Relaxed structures from a DFT study of Ta at the coincidence interface of Ru(0001) with Ti(0001)

They can include metastable forms and reference structures, such as a clean host or a free molecule. Learned potentials proposed many of the starting structures, and made any amorphous part.

A periodic cell (Ru95TaTi52), relaxed in r2SCAN with the first 29 atoms held:
148
Lattice="10.8168 0 0 -5.4084 9.3676 0 -5.4084 3.1225 21.8611" pbc="T T T"
Ti -4.581 6.018 18.827
Ti 5.49 3.174 18.908
Ti -2.504 3.744 18.884
Ti 0.239 4.628 18.886
Ti 3.228 5.356 18.884
Ti -1.746 6.794 18.908
Ti 1.175 7.486 18.897
Ti -6.671 8.085 18.908
Ti -3.651 8.953 18.884
Ti -0.779 9.666 18.897
Ti -8.731 10.269 18.897
Ti -5.787 10.888 18.886
Ti -2.787 11.906 18.886
Ru 3.575 4.398 21.034
Ru -4.574 4.484 21.018
Ru -1.848 4.523 21.034
Ru -5.912 6.779 21.018
Ru -3.257 6.791 21.018
Ru -0.455 6.775 21.002
Ru 2.245 6.794 21.012
Ru -4.653 9.132 21.034
Ru -1.913 9.085 21.012
Ru 0.827 9.14 21.046
Ru -7.3 9.213 21.002
Ru -0.58 11.433 21.002
Ru -8.667 11.541 21.012
Ru 0.93 4.431 21.095
Ru -3.303 11.407 21.095
Ru -5.962 11.584 21.095
Ru -0.525 2.113 1.32
Ru 2.182 2.118 1.317
Ru 4.905 2.118 1.341
Ru 7.613 2.127 1.345
Ru 3.546 4.44 1.312
Ru -1.868 4.477 1.308
Ru 0.827 4.458 1.317
Ru 6.254 4.457 1.309
Ru -3.236 6.816 1.31
Ru -0.536 6.819 1.341
Ru 2.178 6.776 1.349
Ru 4.874 6.784 1.309
Ru -4.606 9.139 1.308
Ru 3.525 9.123 1.339
Ru -1.894 9.158 1.347
Ru 0.827 9.142 1.365
Ru 0.827 1.338 3.433
Ru 6.239 1.349 3.444
Ru 8.95 1.336 3.439
Ru 3.533 1.351 3.426
Ru -0.523 3.676 3.433
Ru 2.18 3.677 3.434
Ru 4.888 3.682 3.431
Ru 7.598 3.687 3.432
Ru -1.889 6.021 3.417
Ru 0.83 6.013 3.428
Ru 3.533 6.008 3.437
Ru 6.236 6.021 3.438
Ru 2.186 8.345 3.445
Ru -3.242 8.359 3.419
Ru 4.884 8.356 3.428
Ru -0.534 8.364 3.467
Ru -0.522 2.118 5.593
Ru 2.183 2.117 5.589
Ru 4.877 2.102 5.596
Ru 7.586 2.113 5.593
Ru -1.873 4.451 5.582
Ru 0.83 4.459 5.59
Ru 3.524 4.459 5.588
Ru 6.232 4.451 5.57
Ru -3.211 6.803 5.572
Ru -0.512 6.783 5.574
Ru 2.175 6.808 5.603
Ru 4.881 6.81 5.573
Ru 0.842 9.149 5.577
Ru -4.575 9.151 5.579
Ru -1.883 9.152 5.574
Ru 3.53 9.153 5.589
Ru 0.835 1.333 7.705
Ru 3.525 1.34 7.716
Ru -1.889 1.352 7.716
Ru 6.232 1.365 7.721
Ru -3.244 3.674 7.685
Ru -0.525 3.683 7.706
Ru 2.179 3.678 7.709
Ru 4.864 3.666 7.681
Ru -4.575 6.022 7.662
Ru -1.879 5.988 7.68
Ru 0.871 6.004 7.724
Ru 3.538 6.04 7.691
Ru -3.242 8.34 7.681
Ru -5.927 8.392 7.678
Ru 2.22 8.367 7.72
Ta -0.516 8.346 7.788
Ru 6.138 4.494 9.793
Ru -3.197 6.713 9.788
Ru 4.958 6.876 9.79
Ru -0.491 2.127 9.863
Ru 2.161 2.138 9.876
Ru 4.835 2.121 9.885
Ru 7.529 2.146 9.893
Ru -1.907 4.39 9.862
Ru 0.827 4.414 9.878
Ru 3.496 4.513 9.852
Ru -0.505 6.687 9.946
Ru 2.229 6.85 9.906
Ru -4.506 9.155 9.857
Ru 0.861 9.155 9.913
Ru 3.582 9.2 9.887
Ru -1.862 9.092 9.952
Ti -2.011 2.107 11.979
Ti 3.828 3.544 12.01
Ti -3.995 4.265 12.006
Ti -1.218 5.131 12.022
Ti 1.598 5.728 11.996
Ti 4.454 6.364 12.001
Ti -3.378 7.351 12.015
Ti -0.418 8.023 11.973
Ti 2.45 8.611 12.012
Ti -5.508 9.315 12.004
Ti -2.512 10.167 12.002
Ti 0.47 10.797 12.028
Ti 0.842 2.874 12.068
Ti 2.519 2.429 14.335
Ti 5.414 3.148 14.296
Ti -2.465 3.809 14.305
Ti 0.395 4.571 14.335
Ti 3.284 5.275 14.308
Ti -4.582 6.002 14.264
Ti -1.673 6.737 14.292
Ti 1.234 7.443 14.292
Ti -6.649 8.15 14.289
Ti -3.742 8.941 14.312
Ti -0.843 9.615 14.301
Ti 2.094 10.334 14.292
Ti -5.823 11.024 14.323
Ti 0.827 2.886 16.631
Ti 3.79 3.629 16.59
Ti -4.134 4.324 16.566
Ti -1.29 5.089 16.587
Ti 1.652 5.761 16.607
Ti -6.26 6.47 16.565
Ti -3.336 7.242 16.562
Ti -0.431 7.934 16.61
Ti 2.496 8.642 16.61
Ti -5.426 9.328 16.586
Ti -2.502 10.114 16.61
Ti 0.42 10.825 16.611
Ti -7.473 11.534 16.606

A periodic cell (Ru95TaTi52), relaxed in r2SCAN with the first 29 atoms held:
148
Lattice="10.8168 0 0 -5.4084 9.3676 0 -5.4084 3.1225 21.8611" pbc="T T T"
Ti -4.581 6.018 18.827
Ti 5.49 3.174 18.908
Ti -2.504 3.744 18.884
Ti 0.239 4.628 18.886
Ti 3.228 5.356 18.884
Ti -1.746 6.794 18.908
Ti 1.175 7.486 18.897
Ti -6.671 8.085 18.908
Ti -3.651 8.953 18.884
Ti -0.779 9.666 18.897
Ti -8.731 10.269 18.897
Ti -5.787 10.888 18.886
Ti -2.787 11.906 18.886
Ru 3.575 4.398 21.034
Ru -4.574 4.484 21.018
Ru -1.848 4.523 21.034
Ru -5.912 6.779 21.018
Ru -3.257 6.791 21.018
Ru -0.455 6.775 21.002
Ru 2.245 6.794 21.012
Ru -4.653 9.132 21.034
Ru -1.913 9.085 21.012
Ru 0.827 9.14 21.046
Ru -7.3 9.213 21.002
Ru -0.58 11.433 21.002
Ru -8.667 11.541 21.012
Ru 0.93 4.431 21.095
Ru -3.303 11.407 21.095
Ru -5.962 11.584 21.095
Ru -0.525 2.111 1.321
Ru 2.185 2.115 1.316
Ru 4.906 2.118 1.337
Ru 7.615 2.123 1.347
Ru 3.547 4.439 1.31
Ru -1.867 4.478 1.314
Ru 0.828 4.46 1.317
Ru 6.254 4.458 1.305
Ru -3.236 6.815 1.309
Ru -0.536 6.817 1.34
Ru 2.178 6.772 1.344
Ru 4.876 6.782 1.305
Ru -4.604 9.138 1.316
Ru 3.526 9.124 1.342
Ru -1.894 9.156 1.35
Ru 0.827 9.143 1.365
Ru 0.833 1.329 3.423
Ru 3.531 1.344 3.438
Ru 6.242 1.337 3.444
Ru -0.526 3.682 3.419
Ru 2.184 3.676 3.433
Ru 4.889 3.682 3.427
Ru 7.603 3.691 3.423
Ru -1.879 6.02 3.431
Ru 0.824 6.012 3.437
Ru 3.537 6.005 3.433
Ru 6.239 6.019 3.436
Ru -3.238 8.364 3.436
Ru 2.177 8.351 3.441
Ru 4.893 8.355 3.419
Ru 8.951 1.335 3.455
Ru -0.532 8.362 3.457
Ru -0.506 2.121 5.572
Ru 2.184 2.112 5.588
Ru 4.88 2.107 5.588
Ru 7.582 2.118 5.58
Ru -1.868 4.443 5.591
Ru 0.831 4.458 5.585
Ru 3.527 4.457 5.587
Ru 6.235 4.452 5.566
Ru -3.214 6.798 5.572
Ru -0.508 6.796 5.591
Ru 2.183 6.805 5.59
Ru 4.886 6.809 5.565
Ru -1.867 9.142 5.596
Ru 0.839 9.145 5.592
Ru 3.534 9.14 5.574
Ru -4.577 9.151 5.59
Ru 0.861 1.324 7.713
Ru 3.53 1.318 7.718
Ru 6.203 1.329 7.725
Ru -3.253 3.704 7.687
Ru -0.513 3.704 7.707
Ru 2.184 3.68 7.702
Ru 4.871 3.669 7.676
Ru -4.577 6.02 7.66
Ru -1.852 6.002 7.679
Ru 0.862 6.023 7.713
Ru 3.545 6.041 7.681
Ru -3.214 8.348 7.688
Ru -0.509 8.349 7.719
Ru -5.909 8.37 7.682
Ru 2.177 8.362 7.716
Ta -1.877 1.363 7.798
Ru 3.499 4.517 9.849
Ru 6.134 4.488 9.799
Ru -3.191 6.699 9.791
Ru 4.968 6.869 9.792
Ru 0.834 9.143 9.846
Ru 2.18 2.143 9.864
Ru 4.811 2.131 9.879
Ru -1.906 4.384 9.858
Ru 0.837 4.44 9.869
Ru -0.487 6.741 9.867
Ru 2.24 6.848 9.892
Ru -1.861 9.064 9.887
Ru -4.513 9.152 9.873
Ru -0.456 2.14 9.966
Ru 7.475 2.149 9.961
Ru 3.561 9.178 9.962
Ti -2.011 2.095 11.992
Ti 3.826 3.566 12.012
Ti -4.01 4.293 12.017
Ti -1.251 5.159 11.999
Ti 1.568 5.744 11.978
Ti 4.433 6.391 11.994
Ti -3.378 7.389 12.003
Ti -0.442 8.014 11.99
Ti 2.425 8.61 12.024
Ti -5.486 9.341 12.048
Ti -2.495 10.192 11.981
Ti 0.461 10.792 12.016
Ti 0.819 2.906 12.063
Ti 2.502 2.435 14.325
Ti 5.41 3.146 14.293
Ti -2.467 3.829 14.313
Ti 0.386 4.585 14.33
Ti 3.275 5.294 14.3
Ti -4.595 6.032 14.26
Ti -1.69 6.74 14.282
Ti 1.222 7.45 14.293
Ti -6.665 8.164 14.299
Ti -3.727 8.947 14.317
Ti -0.847 9.631 14.285
Ti 2.081 10.345 14.302
Ti -5.819 11.051 14.351
Ti 0.829 2.9 16.633
Ti 3.784 3.636 16.584
Ti -4.139 4.333 16.562
Ti -1.288 5.095 16.584
Ti 1.651 5.769 16.607
Ti -6.264 6.477 16.564
Ti -3.34 7.243 16.564
Ti -0.438 7.942 16.611
Ti 2.492 8.649 16.612
Ti -5.425 9.329 16.589
Ti -2.505 10.125 16.608
Ti 0.417 10.83 16.612
Ti -7.48 11.54 16.608

A periodic cell (Ru95TaTi52), relaxed in r2SCAN with the first 29 atoms held:
148
Lattice="10.8168 0 0 -5.4084 9.3676 0 -5.4084 3.1225 21.8611" pbc="T T T"
Ti -4.581 6.018 18.827
Ti 5.49 3.174 18.908
Ti -2.504 3.744 18.884
Ti 0.239 4.628 18.886
Ti 3.228 5.356 18.884
Ti -1.746 6.794 18.908
Ti 1.175 7.486 18.897
Ti -6.671 8.085 18.908
Ti -3.651 8.953 18.884
Ti -0.779 9.666 18.897
Ti -8.731 10.269 18.897
Ti -5.787 10.888 18.886
Ti -2.787 11.906 18.886
Ru 3.575 4.398 21.034
Ru -4.574 4.484 21.018
Ru -1.848 4.523 21.034
Ru -5.912 6.779 21.018
Ru -3.257 6.791 21.018
Ru -0.455 6.775 21.002
Ru 2.245 6.794 21.012
Ru -4.653 9.132 21.034
Ru -1.913 9.085 21.012
Ru 0.827 9.14 21.046
Ru -7.3 9.213 21.002
Ru -0.58 11.433 21.002
Ru -8.667 11.541 21.012
Ru 0.93 4.431 21.095
Ru -3.303 11.407 21.095
Ru -5.962 11.584 21.095
Ru -0.527 2.115 1.323
Ru 2.18 2.117 1.321
Ru 4.902 2.119 1.344
Ru 7.608 2.129 1.349
Ru 3.541 4.442 1.309
Ru -1.872 4.48 1.31
Ru 0.825 4.461 1.316
Ru 6.253 4.457 1.311
Ru -3.24 6.818 1.312
Ru -0.538 6.821 1.336
Ru 2.174 6.776 1.347
Ru 4.87 6.787 1.305
Ru -4.606 9.141 1.312
Ru 3.521 9.122 1.338
Ru -1.899 9.159 1.348
Ru 0.824 9.143 1.36
Ru 0.821 1.34 3.436
Ru 3.524 1.347 3.441
Ru 6.23 1.347 3.446
Ru 8.951 1.339 3.429
Ru -0.526 3.674 3.418
Ru 2.175 3.68 3.434
Ru 4.878 3.679 3.418
Ru 7.592 3.688 3.449
Ru -1.892 6.029 3.414
Ru 0.819 6.016 3.437
Ru 3.526 6.011 3.433
Ru 6.234 6.03 3.423
Ru -3.244 8.369 3.437
Ru 4.88 8.36 3.427
Ru -0.539 8.367 3.453
Ru 2.178 8.353 3.455
Ru -0.538 2.127 5.596
Ru 2.174 2.124 5.592
Ru 4.875 2.12 5.599
Ru 7.578 2.108 5.58
Ru -1.867 4.464 5.564
Ru 0.822 4.461 5.587
Ru 3.518 4.46 5.588
Ru 6.211 4.461 5.557
Ru -3.228 6.796 5.571
Ru -0.521 6.803 5.583
Ru 2.171 6.808 5.597
Ru 4.873 6.814 5.564
Ru -1.874 9.148 5.598
Ru 0.822 9.149 5.583
Ru -4.582 9.156 5.584
Ru 3.524 9.159 5.587
Ru -1.88 1.342 7.72
Ru 0.815 1.345 7.704
Ru 3.518 1.325 7.719
Ru 6.195 1.324 7.728
Ru -0.515 3.679 7.708
Ru 2.166 3.69 7.709
Ru 4.832 3.664 7.705
Ru -1.864 6.041 7.675
Ru 0.834 6.028 7.714
Ru 3.534 6.041 7.684
Ru -4.6 6.05 7.67
Ru -5.942 8.396 7.667
Ru -3.228 8.351 7.68
Ru -0.519 8.351 7.714
Ru 2.179 8.385 7.715
Ta -3.252 3.692 7.765
Ru -3.228 6.713 9.775
Ru 4.922 6.905 9.791
Ru 0.816 9.135 9.847
Ru -4.518 9.159 9.846
Ru -0.514 2.134 9.885
Ru 2.145 2.142 9.869
Ru 4.814 2.119 9.886
Ru -1.933 4.41 9.928
Ru 0.802 4.443 9.869
Ru 3.445 4.525 9.866
Ru 6.052 4.535 9.895
Ru -0.513 6.748 9.89
Ru 2.219 6.851 9.883
Ru -1.874 9.07 9.88
Ru 3.555 9.204 9.877
Ru 7.491 2.126 9.974
Ti -1.948 2.096 12.015
Ti 3.888 3.538 12.008
Ti -3.913 4.199 12.009
Ti -1.169 5.131 12.022
Ti 1.612 5.731 11.995
Ti 4.496 6.341 11.998
Ti -3.323 7.358 11.996
Ti -0.399 7.998 12
Ti 2.466 8.595 11.988
Ti -5.474 9.306 12.002
Ti -2.465 10.176 11.981
Ti 0.495 10.765 12.022
Ti 0.891 2.884 12.061
Ti 2.547 2.418 14.33
Ti 5.444 3.13 14.303
Ti -2.425 3.818 14.325
Ti 0.419 4.559 14.337
Ti 3.306 5.266 14.307
Ti -4.56 5.997 14.269
Ti -1.653 6.723 14.288
Ti 1.261 7.445 14.287
Ti -6.633 8.145 14.281
Ti -3.708 8.927 14.302
Ti -0.818 9.611 14.292
Ti 2.119 10.321 14.291
Ti -5.771 11.02 14.337
Ti 0.845 2.888 16.634
Ti 3.8 3.624 16.587
Ti -4.122 4.324 16.563
Ti -1.274 5.087 16.593
Ti 1.664 5.761 16.607
Ti -6.25 6.468 16.561
Ti -3.327 7.234 16.559
Ti -0.42 7.933 16.613
Ti 2.51 8.64 16.609
Ti -5.41 9.317 16.583
Ti -2.494 10.11 16.606
Ti 0.434 10.819 16.612
Ti -7.46 11.528 16.607

A periodic cell (Ru95TaTi52), relaxed in r2SCAN with the first 29 atoms held:
148
Lattice="10.8168 0 0 -5.4084 9.3676 0 -5.4084 3.1225 21.8611" pbc="T T T"
Ti -4.581 6.018 18.827
Ti 5.49 3.174 18.908
Ti -2.504 3.744 18.884
Ti 0.239 4.628 18.886
Ti 3.228 5.356 18.884
Ti -1.746 6.794 18.908
Ti 1.175 7.486 18.897
Ti -6.671 8.085 18.908
Ti -3.651 8.953 18.884
Ti -0.779 9.666 18.897
Ti -8.731 10.269 18.897
Ti -5.787 10.888 18.886
Ti -2.787 11.906 18.886
Ru 3.575 4.398 21.034
Ru -4.574 4.484 21.018
Ru -1.848 4.523 21.034
Ru -5.912 6.779 21.018
Ru -3.257 6.791 21.018
Ru -0.455 6.775 21.002
Ru 2.245 6.794 21.012
Ru -4.653 9.132 21.034
Ru -1.913 9.085 21.012
Ru 0.827 9.14 21.046
Ru -7.3 9.213 21.002
Ru -0.58 11.433 21.002
Ru -8.667 11.541 21.012
Ru 0.93 4.431 21.095
Ru -3.303 11.407 21.095
Ru -5.962 11.584 21.095
Ru -0.523 2.111 1.321
Ru 2.18 2.114 1.322
Ru 4.907 2.117 1.337
Ru 7.61 2.124 1.345
Ru 3.547 4.439 1.307
Ru -1.869 4.48 1.306
Ru 0.825 4.459 1.324
Ru 6.254 4.455 1.307
Ru -3.237 6.814 1.305
Ru -0.536 6.817 1.341
Ru 2.176 6.774 1.348
Ru 4.873 6.781 1.304
Ru -4.603 9.141 1.312
Ru 3.523 9.122 1.344
Ru -1.896 9.154 1.349
Ru 0.828 9.14 1.364
Ru 0.826 1.333 3.45
Ru 3.532 1.337 3.427
Ru 8.947 1.327 3.428
Ru -0.521 3.682 3.422
Ru 2.176 3.681 3.422
Ru 4.889 3.681 3.427
Ru 7.596 3.685 3.432
Ru -1.882 6.019 3.428
Ru 0.822 6.011 3.441
Ru 3.533 6.005 3.432
Ru 6.237 6.017 3.435
Ru -3.234 8.365 3.423
Ru 4.879 8.355 3.417
Ru 6.242 1.341 3.454
Ru -0.534 8.362 3.457
Ru 2.183 8.35 3.457
Ru -0.534 2.123 5.572
Ru 2.191 2.119 5.572
Ru 4.877 2.105 5.587
Ru 7.587 2.108 5.59
Ru 0.831 4.45 5.593
Ru 6.232 4.449 5.568
Ru -1.87 4.451 5.584
Ru 3.522 4.456 5.581
Ru -3.216 6.801 5.566
Ru -0.512 6.795 5.592
Ru 2.18 6.803 5.596
Ru 4.88 6.805 5.562
Ru -4.574 9.137 5.575
Ru -1.875 9.142 5.599
Ru 0.828 9.14 5.59
Ru 3.538 9.157 5.594
Ru -1.913 1.343 7.72
Ru 3.551 1.305 7.718
Ru 6.222 1.341 7.719
Ru -3.242 3.671 7.679
Ru -0.531 3.702 7.707
Ru 2.187 3.702 7.713
Ru 4.861 3.664 7.672
Ru -4.576 6.023 7.655
Ru -1.859 6.005 7.68
Ru 0.852 6.017 7.716
Ru 3.544 6.033 7.682
Ru -3.198 8.329 7.697
Ru -0.516 8.344 7.721
Ru -5.947 8.365 7.673
Ru 2.196 8.375 7.717
Ta 0.827 1.337 7.789
Ru -1.915 4.398 9.849
Ru 6.146 4.481 9.778
Ru -3.201 6.693 9.803
Ru 4.966 6.862 9.78
Ru 0.835 9.138 9.84
Ru 4.831 2.125 9.875
Ru 7.523 2.145 9.891
Ru 0.82 4.426 9.881
Ru 3.5 4.514 9.857
Ru -0.485 6.741 9.876
Ru 2.239 6.846 9.887
Ru -1.857 9.081 9.893
Ru 3.592 9.19 9.883
Ru -0.538 2.13 9.957
Ru 2.224 2.176 9.96
Ru -4.5 9.105 9.956
Ti -2.009 2.152 12.002
Ti 3.848 3.567 12.02
Ti -4.001 4.295 12.004
Ti -1.249 5.168 12.002
Ti 1.581 5.741 11.974
Ti 4.445 6.4 11.992
Ti -3.362 7.388 12.021
Ti -0.424 8.006 11.989
Ti 2.432 8.628 11.986
Ti -2.479 10.177 12.027
Ti 0.484 10.794 11.99
Ti 0.856 2.873 12.071
Ti -5.502 9.355 12.057
Ti 2.519 2.445 14.348
Ti 5.424 3.143 14.286
Ti -2.468 3.838 14.313
Ti 0.391 4.586 14.326
Ti 3.284 5.287 14.302
Ti -4.587 6.021 14.258
Ti -1.675 6.749 14.285
Ti 1.24 7.454 14.282
Ti -6.664 8.163 14.289
Ti -3.73 8.948 14.332
Ti -0.819 9.628 14.29
Ti 2.097 10.341 14.284
Ti -5.818 11.054 14.352
Ti 0.831 2.903 16.633
Ti 3.796 3.636 16.588
Ti -4.138 4.335 16.565
Ti -1.28 5.094 16.584
Ti 1.653 5.769 16.602
Ti -6.259 6.481 16.562
Ti -3.337 7.239 16.565
Ti -0.429 7.943 16.611
Ti 2.496 8.651 16.608
Ti -5.426 9.333 16.589
Ti -2.495 10.122 16.613
Ti 0.424 10.833 16.609
Ti -7.477 11.54 16.609

A periodic cell (Ru95TaTi52), relaxed in r2SCAN with the first 29 atoms held:
148
Lattice="10.8168 0 0 -5.4084 9.3676 0 -5.4084 3.1225 21.8611" pbc="T T T"
Ti -4.581 6.018 18.827
Ti 5.49 3.174 18.908
Ti -2.504 3.744 18.884
Ti 0.239 4.628 18.886
Ti 3.228 5.356 18.884
Ti -1.746 6.794 18.908
Ti 1.175 7.486 18.897
Ti -6.671 8.085 18.908
Ti -3.651 8.953 18.884
Ti -0.779 9.666 18.897
Ti -8.731 10.269 18.897
Ti -5.787 10.888 18.886
Ti -2.787 11.906 18.886
Ru 3.575 4.398 21.034
Ru -4.574 4.484 21.018
Ru -1.848 4.523 21.034
Ru -5.912 6.779 21.018
Ru -3.257 6.791 21.018
Ru -0.455 6.775 21.002
Ru 2.245 6.794 21.012
Ru -4.653 9.132 21.034
Ru -1.913 9.085 21.012
Ru 0.827 9.14 21.046
Ru -7.3 9.213 21.002
Ru -0.58 11.433 21.002
Ru -8.667 11.541 21.012
Ru 0.93 4.431 21.095
Ru -3.303 11.407 21.095
Ru -5.962 11.584 21.095
Ru -0.523 2.117 1.323
Ru 2.188 2.12 1.317
Ru 4.909 2.12 1.34
Ru 7.614 2.129 1.345
Ru 3.548 4.441 1.307
Ru -1.865 4.481 1.311
Ru 0.828 4.462 1.321
Ru 6.258 4.457 1.304
Ru -3.234 6.818 1.313
Ru -0.533 6.819 1.342
Ru 4.878 6.79 1.31
Ru -4.603 9.14 1.313
Ru 3.527 9.124 1.341
Ru -1.891 9.161 1.344
Ru 2.179 6.778 1.35
Ru 0.828 9.145 1.36
Ru 0.83 1.349 3.421
Ru 8.959 1.346 3.428
Ru 3.537 1.35 3.437
Ru -0.518 3.682 3.436
Ru 2.186 3.682 3.433
Ru 4.894 3.685 3.426
Ru 7.604 3.69 3.434
Ru -1.876 6.026 3.431
Ru 0.829 6.018 3.442
Ru 3.532 6.014 3.418
Ru 6.249 6.025 3.424
Ru 2.185 8.35 3.444
Ru -3.23 8.364 3.423
Ru 4.889 8.362 3.445
Ru 6.247 1.349 3.454
Ru -0.53 8.368 3.454
Ru -0.514 2.118 5.596
Ru 2.189 2.126 5.589
Ru 4.886 2.118 5.592
Ru 7.595 2.121 5.594
Ru -1.863 4.457 5.586
Ru 0.839 4.464 5.592
Ru 3.533 4.471 5.582
Ru 6.241 4.462 5.563
Ru -3.214 6.813 5.573
Ru -0.502 6.806 5.591
Ru 2.199 6.816 5.603
Ru 4.891 6.802 5.556
Ru -1.863 9.148 5.593
Ru 0.838 9.149 5.585
Ru -4.554 9.164 5.567
Ru 3.53 9.165 5.578
Ru 3.536 1.326 7.711
Ru 6.234 1.346 7.717
Ru -1.889 1.395 7.72
Ru 0.846 1.376 7.713
Ru -3.241 3.688 7.683
Ru -0.513 3.684 7.708
Ru 2.201 3.697 7.704
Ru 4.877 3.687 7.672
Ru -4.547 6.018 7.668
Ru -1.847 6.017 7.676
Ru 0.869 6.034 7.715
Ru 3.541 6.038 7.692
Ru -3.183 8.347 7.703
Ru -0.504 8.362 7.716
Ru 2.171 8.376 7.724
Ta -5.92 8.407 7.755
Ru -1.891 4.41 9.844
Ru 6.153 4.503 9.784
Ru -3.173 6.723 9.803
Ru -0.48 2.131 9.889
Ru 4.836 2.145 9.875
Ru 2.196 2.171 9.856
Ru 7.517 2.167 9.884
Ru 0.837 4.436 9.868
Ru 3.516 4.533 9.867
Ru -0.475 6.745 9.869
Ru 2.248 6.866 9.899
Ru 4.984 6.908 9.884
Ru -1.829 9.089 9.895
Ru -4.426 9.211 9.936
Ru 0.84 9.161 9.853
Ru 3.537 9.219 9.946
Ti -2.04 2.097 11.989
Ti 3.793 3.532 12.015
Ti -4.022 4.246 12.001
Ti -1.258 5.134 12.006
Ti 1.558 5.71 11.977
Ti 4.42 6.327 12.024
Ti -3.414 7.335 12.03
Ti -0.456 7.977 11.991
Ti 2.404 8.575 12.035
Ti -5.574 9.248 11.997
Ti -2.513 10.168 11.996
Ti 0.456 10.759 11.991
Ti 0.803 2.83 12.054
Ti 2.49 2.41 14.332
Ti 5.395 3.115 14.283
Ti -2.488 3.8 14.305
Ti 0.37 4.542 14.324
Ti 3.25 5.254 14.323
Ti -4.612 5.983 14.27
Ti -1.698 6.716 14.292
Ti 1.203 7.408 14.292
Ti -6.673 8.127 14.301
Ti -3.761 8.932 14.309
Ti -0.854 9.598 14.285
Ti 2.064 10.317 14.289
Ti -5.843 11.007 14.333
Ti 0.82 2.883 16.631
Ti 3.785 3.615 16.589
Ti -4.147 4.312 16.562
Ti -1.297 5.077 16.582
Ti 1.635 5.749 16.608
Ti -6.274 6.462 16.572
Ti -3.35 7.235 16.562
Ti -0.442 7.93 16.612
Ti 2.485 8.633 16.612
Ti -5.43 9.318 16.585
Ti -2.512 10.104 16.607
Ti 0.41 10.818 16.61
Ti -7.485 11.524 16.605

A periodic cell (Ru95TaTi52), relaxed in r2SCAN with the first 29 atoms held:
148
Lattice="10.8168 0 0 -5.4084 9.3676 0 -5.4084 3.1225 21.8611" pbc="T T T"
Ti -4.581 6.018 18.827
Ti 5.49 3.174 18.908
Ti -2.504 3.744 18.884
Ti 0.239 4.628 18.886
Ti 3.228 5.356 18.884
Ti -1.746 6.794 18.908
Ti 1.175 7.486 18.897
Ti -6.671 8.085 18.908
Ti -3.651 8.953 18.884
Ti -0.779 9.666 18.897
Ti -8.731 10.269 18.897
Ti -5.787 10.888 18.886
Ti -2.787 11.906 18.886
Ru 3.575 4.398 21.034
Ru -4.574 4.484 21.018
Ru -1.848 4.523 21.034
Ru -5.912 6.779 21.018
Ru -3.257 6.791 21.018
Ru -0.455 6.775 21.002
Ru 2.245 6.794 21.012
Ru -4.653 9.132 21.034
Ru -1.913 9.085 21.012
Ru 0.827 9.14 21.046
Ru -7.3 9.213 21.002
Ru -0.58 11.433 21.002
Ru -8.667 11.541 21.012
Ru 0.93 4.431 21.095
Ru -3.303 11.407 21.095
Ru -5.962 11.584 21.095
Ru -0.524 2.112 1.321
Ru 2.182 2.115 1.321
Ru 4.906 2.115 1.338
Ru 7.613 2.122 1.346
Ru 3.546 4.438 1.313
Ru -1.867 4.477 1.313
Ru 0.827 4.457 1.321
Ru 6.255 4.456 1.309
Ru -3.237 6.814 1.309
Ru -0.534 6.816 1.337
Ru 2.176 6.774 1.345
Ru 4.876 6.783 1.31
Ru -4.603 9.138 1.314
Ru 3.523 9.122 1.338
Ru -1.893 9.157 1.346
Ru 0.828 9.141 1.363
Ru 0.828 1.334 3.438
Ru 3.529 1.342 3.438
Ru 8.952 1.334 3.438
Ru -0.523 3.676 3.437
Ru 2.182 3.674 3.438
Ru 4.88 3.68 3.416
Ru 7.608 3.684 3.424
Ru -1.876 6.011 3.416
Ru 0.823 6.01 3.438
Ru 3.531 5.998 3.424
Ru 6.238 6.018 3.446
Ru -3.243 8.371 3.423
Ru 4.891 8.362 3.416
Ru 6.243 1.339 3.455
Ru -0.531 8.361 3.455
Ru 2.183 8.352 3.454
Ru 6.235 4.435 5.549
Ru -3.204 6.805 5.55
Ru 4.872 6.812 5.55
Ru -0.522 2.115 5.594
Ru 2.183 2.113 5.594
Ru 4.876 2.107 5.586
Ru 7.591 2.11 5.593
Ru -1.874 4.453 5.592
Ru 0.832 4.457 5.594
Ru 3.533 4.458 5.591
Ru -0.509 6.793 5.585
Ru 2.181 6.801 5.593
Ru -4.573 9.139 5.592
Ru -1.87 9.141 5.593
Ru 0.831 9.14 5.591
Ru 3.534 9.153 5.585
Ru -1.889 1.348 7.713
Ru 0.834 1.327 7.709
Ru 3.531 1.311 7.713
Ru 6.224 1.341 7.717
Ru 4.85 3.643 7.693
Ru -3.225 3.657 7.691
Ru -0.527 3.677 7.709
Ru 2.188 3.681 7.708
Ta -4.576 6.017 7.708
Ru -1.825 6.001 7.693
Ru 0.854 6.024 7.712
Ru 3.52 6.026 7.691
Ru -0.518 8.341 7.717
Ru -5.939 8.408 7.692
Ru -3.209 8.368 7.692
Ru 2.199 8.37 7.717
Ru 0.833 9.14 9.83
Ru -0.49 2.124 9.868
Ru 2.162 2.135 9.868
Ru 4.817 2.1 9.88
Ru 7.523 2.131 9.9
Ru -1.901 4.39 9.865
Ru 0.826 4.426 9.869
Ru 3.496 4.514 9.865
Ru 6.134 4.468 9.855
Ru -3.177 6.698 9.857
Ru -0.469 6.744 9.879
Ru 2.236 6.851 9.901
Ru 4.956 6.883 9.853
Ru -4.505 9.146 9.867
Ru -1.852 9.072 9.902
Ru 3.561 9.209 9.881
Ti -2.004 2.125 11.983
Ti 3.832 3.559 12.015
Ti -3.99 4.291 12.027
Ti -1.246 5.172 12.012
Ti 1.573 5.744 11.982
Ti 4.438 6.38 12.021
Ti -3.38 7.398 12.024
Ti -0.433 8.012 11.99
Ti 2.434 8.624 11.991
Ti -5.51 9.338 12.014
Ti -2.494 10.199 11.985
Ti 0.476 10.799 11.994
Ti 0.829 2.902 12.062
Ti 2.508 2.438 14.331
Ti 5.411 3.148 14.292
Ti -2.459 3.821 14.317
Ti 0.385 4.59 14.331
Ti 3.269 5.285 14.314
Ti -4.583 6.021 14.285
Ti -1.683 6.746 14.29
Ti 1.234 7.455 14.282
Ti -6.66 8.167 14.288
Ti -3.737 8.957 14.317
Ti -0.843 9.635 14.283
Ti 2.089 10.345 14.283
Ti -5.822 11.04 14.331
Ti 0.828 2.898 16.63
Ti 3.788 3.633 16.587
Ti -4.135 4.329 16.566
Ti -1.29 5.095 16.586
Ti 1.647 5.771 16.606
Ti -6.265 6.478 16.566
Ti -3.339 7.25 16.567
Ti -0.432 7.945 16.608
Ti 2.493 8.65 16.607
Ti -5.426 9.332 16.586
Ti -2.501 10.123 16.607
Ti 0.421 10.83 16.607
Ti -7.477 11.536 16.607
